Relaxed structures from a DFT study of N on O's site in amorphous Ga2O3

They can include metastable forms and reference structures, such as a clean host or a free molecule. Learned potentials proposed many of the starting structures, and made any amorphous part.

A periodic cell (Ga72NO107, charge +1), relaxed in r2SCAN:
180
Lattice="12.9577 0 0 0 12.9577 0 0 0 12.9577" pbc="T T T"
Ga 9.034 2.041 0.048
O 11.646 12.344 0.183
O 1.542 5.249 0.303
O 8.029 7.117 0.265
O 10.417 8.962 0.29
Ga 8.069 11.85 0.375
O 10.542 3.044 0.611
O 4.955 10.908 0.615
Ga 3.921 2.09 0.664
O 2.266 2.848 0.676
O 0.134 7.691 0.695
O 2.889 8.11 0.715
Ga 0.425 11.961 0.678
O 9.171 0.464 0.847
Ga 6.23 3.779 0.835
O 8.005 3.35 0.876
Ga 9.506 4.626 0.943
O 5.766 8.248 0.934
O 11.393 5.497 1.007
O 6.19 5.445 1.648
Ga 1.38 8.712 1.57
O 1.046 10.45 1.556
O 9.213 11.077 1.745
Ga 1.636 4.285 1.933
Ga 4.296 8.33 1.946
O 6.912 12.336 1.865
Ga 10.587 12.508 1.892
O 5.259 2.437 1.95
Ga 12.348 6.645 2.066
Ga 8.096 6.96 2.088
Ga 10.375 9.588 2.115
Ga 11.465 2.93 2.153
O 0.906 12.803 2.241
Ga 5.462 11.249 2.38
O 11.585 1.113 2.532
O 0.303 3.095 2.508
O 9.131 5.438 2.511
O 11.626 10.98 2.534
O 9.072 8.408 2.758
O 0.853 5.886 2.879
O 11.761 8.171 2.945
O 4.405 9.822 3.031
O 4.581 12.789 2.995
O 3.006 4.446 3.149
O 4.119 6.926 3.11
Ga 5.762 1.266 3.248
Ga 0.567 1.363 3.22
Ga 5.675 5.953 3.347
Ga 0.415 11.19 3.27
Ga 8.118 12.211 3.299
O 1.918 8.428 3.365
O 10.558 3.225 3.723
O 7.164 6.985 3.678
O 9.805 12.753 3.697
Ga 2.37 6.509 3.785
O 2.319 1.526 3.944
O 7.02 10.905 4.019
O 7.361 0.908 4.067
O 2.146 11.358 4.119
Ga 2.974 9.702 4.236
Ga 3.181 12.864 4.194
Ga 3.344 3.077 4.318
Ga 9.503 4.652 4.277
Ga 10.869 1.171 4.378
Ga 8.882 7.816 4.53
O 4.905 2.096 4.729
O 7.92 3.773 4.656
Ga 11.842 8.753 4.667
O 12.684 0.716 4.821
O 5.276 4.989 4.845
O 12.917 10.247 4.85
O 9.943 6.34 4.963
O 10.095 9.323 5.03
Ga 8.213 2.028 5.291
O 2.575 6.674 5.591
Ga 7.497 10.265 5.622
O 4.109 12.692 5.782
O 9.888 1.611 5.891
O 2.863 3.879 5.868
Ga 6.515 4.1 5.918
O 7.824 8.394 5.903
O 3.697 9.63 5.886
Ga 3.942 5.532 6.12
Ga 5.474 1.063 6.308
O 11.869 7.844 6.254
O 12.72 2.924 6.366
O 10.192 4.35 6.523
Ga 0.401 1.112 6.584
O 6.869 2.335 6.556
Ga 11.013 6.085 6.583
Ga 0.529 10.664 6.603
Ga 4.775 11.102 6.559
O 8.802 11.099 6.637
O 6.121 9.913 6.798
Ga 10.228 9.872 6.797
O 6.449 12.515 6.833
O 4.752 7.143 6.898
Ga 6.329 8.045 6.921
O 12.817 5.708 7.038
O 1.366 9.06 6.982
O 1.224 12.282 7.087
O 7.298 5.196 7.183
Ga 3.19 8.314 7.211
Ga 10.974 2.673 7.262
O 4.839 4.307 7.348
O 11.703 10.897 7.309
O 2.026 1.651 7.423
Ga 0.419 7.461 7.374
Ga 3.288 3.079 7.505
Ga 0.449 4.088 7.63
O 11.889 0.94 7.744
O 4.505 1.563 7.888
Ga 7.917 12.191 7.892
Ga 2.83 0.068 8.008
Ga 8.984 4.748 8.045
O 3.859 11.469 8.062
O 10.18 6.235 8.317
O 9.809 8.968 8.321
O 2.137 4.309 8.389
O 2.093 7.133 8.393
Ga 11.262 12.347 8.39
O 9.46 2.9 8.462
Ga 6.095 4.815 8.697
O 6.88 7.966 8.702
O 9.5 12.882 8.723
O 12.15 3.438 8.86
O 4.086 8.886 8.904
O 12.531 7.979 9.007
Ga 8.224 9.133 9.267
O 7.552 10.882 9.294
O 7.264 0.715 9.44
Ga 5.578 1.584 9.452
O 7.829 4.952 9.541
Ga 2.722 5.708 9.544
Ga 10.709 7.607 9.478
O 4.75 5.939 9.627
Ga 9.159 1.602 9.69
Ga 5.296 7.757 9.71
O 1.783 10.092 9.733
Ga 3.618 10.592 9.654
O 5.569 3.372 9.86
Ga 1.124 8.295 10.004
N 3.142 12.88 9.977
O 11.922 11.831 10.105
O 4.57 0.263 10.338
Ga 12.346 2.583 10.438
O 9.198 8.354 10.643
Ga 7.592 12.16 10.618
O 10.907 1.412 10.734
Ga 0.465 10.942 10.693
O 2.903 4.351 10.909
O 2.062 6.978 10.914
O 4.73 10.622 11.122
O 1.058 2.018 11.184
Ga 8.12 4.323 11.196
O 11.47 6.952 11.225
O 8.481 2.458 11.266
Ga 4.767 4.459 11.32
Ga 2.193 0.603 11.436
O 5.966 8.032 11.375
O 0.085 9.309 11.412
O 9.182 12.061 11.544
Ga 10.904 12.649 11.49
O 12.654 4.06 11.576
O 6.604 4.977 12.011
O 1.177 12.081 11.967
Ga 1.557 3.723 12.054
O 9.604 5.009 12.057
Ga 11.454 5.321 12.075
O 6.668 12.626 12.112
Ga 4.848 12.214 12.161
Ga 11.899 8.318 12.389
Ga 8.754 8.633 12.409
O 5.024 3.066 12.536
O 4.375 5.958 12.504
Ga 5.749 9.577 12.466
O 7.587 10.076 12.534
Ga 2.668 6.568 12.622
O 3.533 0.478 12.789
Ga 6.114 6.677 12.82

A periodic cell (Ga72NO107, charge +1), relaxed in HSE06:
180
Lattice="12.9577 0 0 0 12.9577 0 0 0 12.9577" pbc="T T T"
Ga 9.035 2.046 0.062
O 11.646 12.345 0.19
O 1.557 5.25 0.306
O 8.023 7.137 0.269
O 10.415 8.954 0.292
Ga 8.073 11.845 0.366
O 10.537 3.048 0.635
O 4.946 10.908 0.596
Ga 3.928 2.096 0.651
O 2.277 2.855 0.671
O 0.129 7.702 0.703
O 2.889 8.104 0.708
Ga 0.419 11.961 0.686
O 9.17 0.464 0.848
Ga 6.23 3.786 0.834
O 8.005 3.361 0.869
Ga 9.508 4.63 0.943
O 5.755 8.251 0.917
O 11.395 5.508 1.009
O 6.175 5.444 1.643
Ga 1.388 8.715 1.559
O 1.036 10.447 1.556
O 9.223 11.077 1.727
O 6.914 12.309 1.847
O 5.263 2.431 1.934
Ga 1.636 4.279 1.932
Ga 4.295 8.321 1.938
Ga 10.582 12.502 1.893
Ga 12.355 6.647 2.069
Ga 8.103 6.992 2.088
Ga 10.376 9.59 2.113
Ga 11.464 2.93 2.172
O 0.88 12.796 2.252
Ga 5.451 11.251 2.356
O 0.306 3.079 2.496
O 9.125 5.461 2.493
O 11.623 10.974 2.541
O 11.569 1.114 2.555
O 9.081 8.42 2.78
O 0.857 5.882 2.875
O 11.759 8.16 2.957
O 4.41 9.817 3.016
O 4.583 12.79 2.982
O 4.119 6.918 3.098
Ga 5.751 1.272 3.243
Ga 0.562 1.359 3.229
O 2.995 4.432 3.156
Ga 5.681 5.957 3.341
O 1.932 8.425 3.348
Ga 0.413 11.178 3.272
Ga 8.107 12.222 3.286
O 10.562 3.266 3.719
O 7.162 6.995 3.663
O 9.797 12.735 3.696
Ga 2.376 6.5 3.778
O 2.315 1.513 3.943
O 7.369 0.935 4.021
O 7.02 10.93 4.022
O 2.155 11.354 4.1
Ga 9.492 4.676 4.24
Ga 2.979 9.701 4.217
Ga 3.189 12.86 4.186
Ga 3.33 3.065 4.321
Ga 10.871 1.133 4.39
Ga 8.881 7.823 4.548
O 4.885 2.075 4.719
O 7.929 3.792 4.652
Ga 11.85 8.744 4.675
O 12.686 0.72 4.831
O 5.294 4.997 4.845
O 12.927 10.24 4.858
O 9.916 6.334 4.984
O 10.112 9.303 5.063
Ga 8.213 2.042 5.261
O 2.589 6.662 5.578
Ga 7.479 10.301 5.626
O 4.128 12.675 5.763
O 9.882 1.623 5.867
O 2.881 3.874 5.87
Ga 6.529 4.112 5.917
O 7.793 8.427 5.881
O 3.669 9.621 5.879
Ga 3.957 5.529 6.113
O 11.905 7.792 6.227
Ga 5.476 1.058 6.307
O 12.726 2.918 6.39
O 6.863 2.34 6.514
Ga 0.399 1.11 6.594
O 10.205 4.346 6.557
Ga 11.02 6.069 6.593
Ga 0.522 10.655 6.618
Ga 4.726 11.088 6.554
O 8.795 11.104 6.645
O 6.097 9.938 6.785
Ga 10.214 9.889 6.808
O 6.473 12.536 6.832
O 4.755 7.154 6.883
Ga 6.314 8.08 6.917
O 1.356 9.056 7.008
O 12.815 5.692 7.084
O 1.214 12.274 7.104
O 7.307 5.173 7.201
Ga 3.18 8.296 7.204
Ga 10.975 2.671 7.264
O 4.842 4.315 7.348
O 11.696 10.897 7.321
O 2.034 1.64 7.413
Ga 0.419 7.446 7.387
Ga 3.295 3.078 7.503
O 11.875 0.928 7.729
Ga 0.449 4.075 7.659
O 4.513 1.571 7.881
Ga 7.92 12.205 7.898
Ga 2.808 0.067 8.033
Ga 8.994 4.739 8.056
O 3.841 11.474 8.066
O 10.178 6.238 8.323
O 9.809 8.965 8.319
O 2.145 4.292 8.398
O 2.098 7.118 8.386
Ga 11.262 12.347 8.405
O 9.47 2.889 8.469
Ga 6.1 4.804 8.699
O 6.874 7.993 8.692
O 9.502 12.883 8.742
O 12.163 3.41 8.88
O 4.085 8.878 8.893
O 12.532 7.973 9.015
Ga 8.228 9.138 9.265
O 7.569 10.889 9.296
Ga 5.576 1.581 9.448
O 7.264 0.721 9.45
O 7.834 4.932 9.547
Ga 2.73 5.705 9.538
Ga 10.707 7.604 9.479
O 4.755 5.94 9.618
Ga 3.617 10.573 9.646
Ga 9.169 1.605 9.703
Ga 5.298 7.755 9.702
O 1.786 10.086 9.761
O 5.561 3.369 9.858
Ga 1.116 8.295 10.013
N 3.148 12.905 9.981
O 11.929 11.833 10.116
O 4.551 0.271 10.327
Ga 12.349 2.579 10.465
O 9.201 8.363 10.639
Ga 7.6 12.166 10.615
O 10.916 1.405 10.748
Ga 0.467 10.941 10.709
O 2.903 4.364 10.914
O 2.062 6.98 10.907
O 4.722 10.625 11.11
O 1.063 2.022 11.197
Ga 8.124 4.322 11.206
O 11.466 6.951 11.231
O 8.499 2.46 11.276
Ga 4.77 4.463 11.317
Ga 2.192 0.605 11.441
O 5.961 8.036 11.366
O 0.072 9.308 11.412
O 9.182 12.065 11.549
Ga 10.905 12.646 11.499
O 12.654 4.06 11.591
O 6.608 4.983 12.009
O 1.169 12.089 11.976
Ga 1.561 3.729 12.056
O 9.608 5.006 12.064
Ga 11.456 5.323 12.083
Ga 4.847 12.213 12.145
O 6.665 12.613 12.101
Ga 11.896 8.313 12.393
Ga 8.755 8.639 12.402
O 5.026 3.081 12.536
O 4.381 5.966 12.485
Ga 5.75 9.579 12.454
O 7.586 10.074 12.527
Ga 2.675 6.564 12.609
O 3.544 0.487 12.776
Ga 6.115 6.681 12.813

A periodic cell (Ga72NO107, net moment 1 μB), relaxed in r2SCAN:
180
Lattice="12.9577 0 0 0 12.9577 0 0 0 12.9577" pbc="T T T"
O 3.483 0.443 0.024
Ga 9.06 2.042 0.05
O 11.706 12.327 0.181
O 1.551 5.3 0.288
O 8.054 7.122 0.282
O 10.406 8.983 0.315
Ga 8.068 11.866 0.384
O 10.547 3.076 0.583
O 4.944 10.922 0.606
Ga 0.531 11.99 0.63
Ga 3.919 2.079 0.698
O 2.304 2.928 0.717
O 0.14 7.753 0.659
O 2.92 8.13 0.666
O 8.022 3.373 0.84
O 9.179 0.472 0.857
Ga 6.238 3.773 0.88
Ga 9.522 4.664 0.908
O 5.793 8.272 0.919
O 11.418 5.5 0.989
Ga 1.423 8.729 1.537
O 1.01 10.443 1.554
O 6.222 5.451 1.661
O 9.204 11.093 1.748
Ga 1.644 4.323 1.924
Ga 4.314 8.335 1.923
O 6.897 12.34 1.866
Ga 10.617 12.513 1.871
O 5.258 2.45 2.006
Ga 12.365 6.679 2.015
Ga 11.474 2.975 2.121
Ga 8.105 6.968 2.111
Ga 10.359 9.601 2.14
O 0.881 12.793 2.247
Ga 5.444 11.267 2.375
O 11.572 1.153 2.463
O 0.303 3.131 2.495
O 9.152 5.447 2.498
O 11.591 10.981 2.577
O 9.045 8.435 2.787
O 0.86 5.924 2.85
O 11.721 8.145 2.934
O 4.444 9.806 3.038
O 4.147 6.911 3.061
O 4.588 12.766 3.111
Ga 0.553 1.377 3.163
O 2.974 4.472 3.196
Ga 0.402 11.168 3.245
Ga 5.727 1.274 3.315
O 1.979 8.429 3.325
Ga 8.12 12.228 3.285
Ga 5.689 5.943 3.36
O 10.553 3.246 3.697
Ga 2.403 6.508 3.745
O 7.178 6.966 3.708
O 9.801 12.794 3.668
O 2.296 1.53 3.936
O 7.032 10.932 4.031
O 7.358 0.923 4.058
O 2.155 11.344 4.059
Ga 3.001 9.716 4.23
Ga 10.833 1.241 4.317
Ga 9.487 4.666 4.275
Ga 3.143 12.866 4.267
Ga 3.297 3.081 4.353
Ga 8.866 7.84 4.56
O 12.628 0.767 4.739
O 7.914 3.772 4.659
Ga 11.839 8.675 4.669
O 4.841 2.068 4.798
O 5.266 4.943 4.826
O 12.945 10.143 4.794
O 9.912 6.346 4.991
O 10.122 9.298 5.067
Ga 8.191 2.021 5.299
O 2.63 6.707 5.542
Ga 7.428 10.352 5.669
O 9.876 1.63 5.868
O 2.835 3.902 5.904
Ga 6.502 4.084 5.928
O 7.806 8.476 5.902
O 3.658 9.673 5.924
O 3.989 12.69 5.913
Ga 3.95 5.508 6.117
O 11.948 7.753 6.236
O 12.687 2.934 6.347
Ga 5.407 1.073 6.41
Ga 0.353 1.115 6.464
O 10.196 4.349 6.532
Ga 0.476 10.565 6.543
O 6.849 2.315 6.557
Ga 11.041 6.064 6.601
Ga 4.713 11.128 6.698
O 8.762 11.143 6.684
O 1.173 12.223 6.728
O 4.817 7.117 6.799
Ga 10.179 9.911 6.804
O 6.393 12.496 6.833
Ga 6.342 8.069 6.93
O 6.073 9.932 6.855
O 1.368 9.023 7.035
O 12.824 5.652 7.122
Ga 3.2 8.205 7.105
O 2.021 1.595 7.232
Ga 10.968 2.65 7.25
O 7.31 5.155 7.192
O 4.844 4.282 7.343
O 11.685 10.887 7.29
Ga 0.481 7.392 7.427
Ga 3.275 3.021 7.517
O 11.881 0.899 7.669
Ga 0.459 4.021 7.658
Ga 2.543 12.872 7.866
O 4.478 1.583 7.98
Ga 7.854 12.245 7.955
Ga 8.999 4.74 8.051
O 2.223 6.941 8.205
O 10.199 6.229 8.338
O 9.834 8.965 8.325
O 3.846 11.557 8.269
Ga 11.26 12.341 8.398
O 9.477 2.886 8.464
O 2.125 4.167 8.475
Ga 6.113 4.732 8.701
O 6.953 7.933 8.687
O 9.49 12.914 8.748
O 4.207 8.763 8.813
O 12.174 3.351 8.879
O 12.578 7.939 9.032
Ga 8.255 9.135 9.278
O 7.565 10.866 9.321
O 7.152 0.627 9.438
O 7.847 4.929 9.544
Ga 2.739 5.686 9.505
Ga 10.735 7.607 9.49
Ga 5.459 1.522 9.61
O 4.8 5.894 9.618
Ga 3.725 10.329 9.636
N 1.762 12.709 9.595
Ga 9.28 1.609 9.732
Ga 5.393 7.665 9.701
O 1.918 9.963 9.826
O 5.597 3.347 9.912
O 11.899 11.792 10.082
Ga 0.992 8.383 10.206
Ga 12.456 2.547 10.471
Ga 0.713 11.259 10.49
Ga 7.593 12.155 10.647
O 4.32 0.54 10.659
O 9.22 8.352 10.655
O 10.986 1.394 10.766
O 2.941 4.429 10.941
O 2.05 7.007 10.857
O 4.763 10.678 11.097
Ga 2.42 0.605 11.225
O 1.209 2.06 11.181
Ga 8.14 4.315 11.201
O 8.516 2.441 11.257
Ga 4.809 4.466 11.334
O 11.521 7.021 11.255
O 5.999 8.054 11.365
O 0.027 9.525 11.383
Ga 10.951 12.592 11.491
O 12.69 4.065 11.581
O 9.197 12.085 11.556
O 6.633 4.996 12.01
O 9.638 5.039 12.021
O 1.385 12.097 12.024
Ga 1.606 3.739 12.066
Ga 11.503 5.358 12.056
O 6.676 12.626 12.141
Ga 4.826 12.304 12.187
Ga 11.914 8.467 12.378
Ga 8.761 8.643 12.418
O 4.411 5.995 12.494
Ga 5.759 9.616 12.454
O 7.599 10.088 12.524
O 5.024 3.095 12.591
Ga 2.693 6.579 12.562
Ga 6.145 6.694 12.821

A periodic cell (Ga72NO107, net moment 1 μB), relaxed in HSE06:
180
Lattice="12.9577 0 0 0 12.9577 0 0 0 12.9577" pbc="T T T"
O 3.496 0.454 0.002
Ga 9.057 2.044 0.062
O 11.699 12.326 0.194
O 1.572 5.303 0.294
O 8.048 7.14 0.291
O 10.405 8.976 0.317
Ga 8.07 11.86 0.379
O 10.538 3.076 0.604
O 4.927 10.925 0.571
Ga 0.517 11.986 0.646
Ga 3.926 2.086 0.684
O 2.316 2.936 0.716
O 0.134 7.757 0.669
O 2.916 8.124 0.662
O 8.017 3.381 0.824
O 9.17 0.473 0.861
Ga 6.235 3.782 0.875
Ga 9.52 4.661 0.911
O 5.778 8.278 0.898
O 11.422 5.502 0.997
Ga 1.425 8.728 1.531
O 0.998 10.437 1.56
O 6.209 5.45 1.656
O 9.212 11.093 1.737
Ga 1.649 4.32 1.925
Ga 4.312 8.329 1.912
O 6.896 12.304 1.854
Ga 10.608 12.511 1.877
O 5.264 2.444 1.984
Ga 12.371 6.677 2.023
Ga 11.477 2.975 2.131
Ga 8.121 6.99 2.115
Ga 10.36 9.604 2.137
Ga 5.415 11.277 2.331
O 0.861 12.784 2.262
O 11.565 1.155 2.475
O 0.309 3.119 2.483
O 9.147 5.458 2.487
O 11.586 10.978 2.587
O 0.868 5.92 2.85
O 9.06 8.442 2.808
O 11.724 8.135 2.945
O 4.441 9.812 3.012
O 4.151 6.91 3.053
O 4.579 12.774 3.076
Ga 0.549 1.374 3.17
O 2.97 4.464 3.202
Ga 5.718 1.278 3.301
O 1.99 8.426 3.312
Ga 0.397 11.156 3.251
Ga 8.109 12.229 3.278
Ga 5.697 5.95 3.354
O 10.56 3.268 3.696
Ga 2.411 6.503 3.74
O 7.179 6.978 3.695
O 9.791 12.796 3.663
O 2.292 1.521 3.934
O 7.359 0.944 4.014
O 7.044 10.95 4.052
O 2.157 11.34 4.053
Ga 3.005 9.716 4.21
Ga 3.148 12.862 4.248
Ga 10.831 1.232 4.317
Ga 9.486 4.682 4.257
Ga 3.29 3.07 4.351
Ga 8.86 7.85 4.58
O 12.625 0.788 4.747
O 7.924 3.786 4.655
Ga 11.84 8.666 4.676
O 4.829 2.051 4.779
O 5.286 4.953 4.825
O 12.945 10.137 4.803
O 9.892 6.345 5.006
O 10.135 9.279 5.104
Ga 8.186 2.029 5.266
O 2.647 6.693 5.533
Ga 7.419 10.394 5.692
O 9.867 1.644 5.848
O 2.855 3.891 5.902
Ga 6.515 4.091 5.926
O 7.782 8.507 5.891
O 3.643 9.656 5.908
O 4.016 12.674 5.875
Ga 3.967 5.503 6.111
O 11.982 7.705 6.21
Ga 5.412 1.062 6.396
O 12.693 2.934 6.374
Ga 0.347 1.117 6.474
O 6.843 2.315 6.516
O 10.206 4.349 6.549
Ga 11.047 6.053 6.61
Ga 0.466 10.554 6.554
Ga 4.674 11.117 6.682
O 8.764 11.152 6.713
O 1.157 12.214 6.74
O 4.822 7.126 6.789
Ga 10.169 9.922 6.821
O 6.416 12.505 6.821
Ga 6.328 8.102 6.928
O 6.051 9.955 6.851
Ga 3.195 8.188 7.092
O 1.362 9.018 7.051
O 2.022 1.578 7.24
Ga 10.966 2.65 7.238
O 7.32 5.129 7.208
O 12.818 5.641 7.172
O 4.85 4.288 7.34
O 11.68 10.884 7.309
Ga 0.48 7.382 7.44
Ga 3.281 3.016 7.51
O 11.862 0.89 7.654
Ga 0.458 4.014 7.692
Ga 2.503 12.859 7.89
O 4.49 1.592 7.959
Ga 7.847 12.265 7.972
Ga 9.008 4.736 8.06
O 2.228 6.928 8.195
O 3.811 11.55 8.25
O 10.197 6.231 8.342
O 9.834 8.958 8.329
Ga 11.256 12.342 8.412
O 9.501 2.886 8.471
O 2.139 4.157 8.474
Ga 6.118 4.722 8.702
O 6.945 7.958 8.68
O 4.197 8.757 8.807
O 9.491 12.928 8.78
O 12.194 3.324 8.905
O 12.578 7.936 9.041
Ga 8.259 9.139 9.281
O 7.588 10.872 9.33
O 7.123 0.61 9.432
O 7.854 4.906 9.549
Ga 2.748 5.684 9.497
Ga 10.734 7.604 9.491
Ga 5.45 1.518 9.596
O 4.806 5.896 9.61
Ga 3.717 10.322 9.624
N 1.745 12.703 9.622
Ga 5.393 7.667 9.693
Ga 9.341 1.627 9.751
O 5.587 3.343 9.907
O 1.916 9.964 9.854
O 11.898 11.796 10.094
Ga 0.988 8.384 10.212
Ga 12.475 2.548 10.501
Ga 0.706 11.251 10.518
O 4.306 0.54 10.641
Ga 7.603 12.169 10.644
O 9.222 8.357 10.656
O 11.012 1.39 10.79
O 2.941 4.444 10.942
O 2.05 7.01 10.851
O 4.764 10.678 11.072
Ga 2.416 0.607 11.241
O 1.226 2.069 11.194
Ga 8.145 4.313 11.21
O 8.541 2.44 11.26
Ga 4.813 4.472 11.326
O 11.518 7.015 11.26
O 5.998 8.056 11.354
O 0.017 9.517 11.389
Ga 10.95 12.586 11.504
O 12.695 4.066 11.604
O 9.196 12.094 11.565
O 6.637 5.002 12.006
O 9.642 5.034 12.031
O 1.366 12.108 12.043
Ga 1.618 3.75 12.073
Ga 11.504 5.357 12.069
O 6.674 12.618 12.133
Ga 4.828 12.304 12.154
Ga 11.909 8.456 12.383
Ga 8.761 8.648 12.414
Ga 5.76 9.619 12.434
O 4.418 6.005 12.474
Ga 2.701 6.58 12.549
O 7.598 10.086 12.522
O 5.023 3.112 12.587
Ga 6.148 6.7 12.814

A periodic cell (Ga72NO107, charge -1), relaxed in r2SCAN:
180
Lattice="12.9577 0 0 0 12.9577 0 0 0 12.9577" pbc="T T T"
Ga 9.043 2.062 0.147
O 1.538 5.237 0.31
O 7.998 7.189 0.27
O 11.603 12.403 0.293
O 10.359 8.973 0.351
Ga 8.047 11.881 0.392
O 4.865 10.948 0.503
Ga 3.948 2.063 0.645
O 2.316 2.88 0.705
O 10.539 3.046 0.73
O 0.095 7.71 0.709
O 2.857 8.106 0.654
Ga 0.4 11.96 0.75
O 8.015 3.423 0.888
Ga 6.23 3.819 0.894
O 5.756 8.315 0.896
O 9.083 0.504 1.003
Ga 9.554 4.689 0.958
O 11.394 5.517 0.973
Ga 1.37 8.712 1.546
O 1.019 10.44 1.648
O 6.176 5.492 1.671
O 9.177 11.08 1.732
Ga 1.62 4.23 1.935
Ga 4.269 8.31 1.882
O 6.841 12.252 1.862
Ga 10.534 12.496 1.935
O 5.261 2.46 1.969
Ga 12.34 6.619 2.07
Ga 8.004 7.098 2.105
Ga 10.336 9.596 2.173
Ga 11.411 2.97 2.323
Ga 5.304 11.283 2.26
O 0.763 12.79 2.344
O 9.065 5.608 2.438
O 0.299 2.993 2.485
O 11.588 10.957 2.585
O 11.373 1.153 2.766
O 8.982 8.512 2.834
O 0.832 5.829 2.864
O 4.508 12.837 2.925
O 4.095 6.904 3.043
O 11.679 8.092 2.971
O 4.338 9.82 2.96
Ga 5.745 1.263 3.248
O 2.961 4.408 3.199
Ga 0.524 1.346 3.31
O 1.894 8.363 3.331
Ga 0.379 11.167 3.342
Ga 8.045 12.149 3.294
Ga 5.656 5.97 3.373
O 10.784 3.824 3.736
Ga 2.374 6.431 3.745
O 7.097 7.058 3.721
O 9.761 12.451 3.839
O 7.435 0.977 3.901
O 2.265 1.494 4.056
O 6.956 10.943 4.112
O 2.154 11.342 4.125
Ga 9.414 4.877 4.174
Ga 2.921 9.66 4.178
Ga 3.189 12.851 4.221
Ga 3.33 3.042 4.369
Ga 10.878 0.722 4.563
O 7.934 3.847 4.592
Ga 8.793 7.957 4.619
O 4.879 2.032 4.744
Ga 11.845 8.632 4.698
O 5.266 4.96 4.842
O 12.709 0.489 4.857
O 12.951 10.114 4.86
O 9.77 6.432 5.112
O 10.163 9.302 5.096
Ga 8.242 2.084 5.17
O 2.599 6.608 5.53
O 4.275 12.6 5.69
O 9.916 1.659 5.787
Ga 7.375 10.631 5.816
O 2.876 3.818 5.94
Ga 6.541 4.118 5.916
O 7.777 8.646 5.949
O 3.593 9.542 5.854
Ga 3.947 5.508 6.151
O 11.971 7.683 6.242
O 12.789 2.825 6.323
Ga 5.542 1.011 6.352
O 6.916 2.348 6.447
Ga 0.439 1.025 6.562
O 10.242 4.315 6.6
Ga 11.035 6.027 6.619
Ga 0.489 10.513 6.627
Ga 4.515 10.996 6.56
O 6.762 12.593 6.688
O 4.803 7.162 6.833
Ga 10.195 9.87 6.837
O 8.877 11.161 6.764
Ga 6.301 8.185 6.911
O 6 10.039 6.898
O 1.21 12.155 6.91
O 12.839 5.581 7.12
O 1.364 8.959 7.069
O 7.353 5.149 7.208
Ga 3.189 8.223 7.24
Ga 11.026 2.644 7.254
O 2.083 1.515 7.406
O 4.871 4.324 7.36
Ga 0.491 7.316 7.445
O 11.713 10.829 7.364
Ga 3.372 2.971 7.543
O 11.871 0.836 7.636
Ga 0.541 3.964 7.614
O 4.651 1.595 7.914
Ga 8.007 12.331 7.998
Ga 9.031 4.697 8.079
O 3.905 11.601 8.128
Ga 2.498 12.826 8.143
O 2.235 6.86 8.201
O 9.826 8.917 8.341
O 10.211 6.193 8.367
O 9.516 2.844 8.491
O 2.18 4.11 8.48
Ga 11.323 12.295 8.468
Ga 6.141 4.821 8.707
O 6.886 8.009 8.684
O 12.24 3.283 8.833
O 4.101 8.912 8.831
O 9.595 12.911 8.85
O 12.546 7.85 9.037
Ga 8.239 9.145 9.275
O 7.641 10.911 9.329
O 7.277 0.686 9.458
Ga 2.751 5.638 9.518
Ga 10.707 7.575 9.505
Ga 5.567 1.586 9.586
O 7.888 4.938 9.568
O 4.791 5.959 9.619
Ga 5.286 7.787 9.665
Ga 3.494 10.611 9.665
Ga 9.3 1.615 9.799
O 1.807 9.785 9.824
O 5.64 3.416 9.892
N 2.148 12.31 9.873
O 11.955 11.791 10.153
Ga 0.898 8.278 10.271
Ga 12.491 2.525 10.455
Ga 0.756 11.175 10.591
O 4.455 0.689 10.676
O 9.195 8.357 10.664
Ga 7.638 12.166 10.668
O 11.021 1.408 10.807
O 1.972 6.898 10.879
O 2.966 4.393 10.951
O 4.788 10.744 10.997
O 1.234 2.031 11.147
Ga 8.143 4.32 11.233
Ga 2.381 0.529 11.301
O 8.54 2.449 11.331
Ga 4.829 4.481 11.328
O 11.494 6.993 11.27
O 5.931 8.09 11.34
O 12.937 9.458 11.463
Ga 10.989 12.615 11.532
O 12.703 4.046 11.558
O 9.221 12.145 11.626
O 6.636 5.035 12.017
Ga 1.622 3.696 12.06
O 9.651 5.003 12.054
Ga 11.509 5.323 12.059
O 1.179 12.144 12.147
Ga 4.854 12.355 12.065
O 6.706 12.664 12.145
Ga 11.854 8.406 12.436
Ga 8.726 8.686 12.41
Ga 5.71 9.661 12.381
O 4.392 6.004 12.493
O 7.564 10.128 12.482
O 5.051 3.118 12.58
Ga 2.656 6.532 12.575
Ga 6.115 6.741 12.785
O 3.476 0.424 12.936
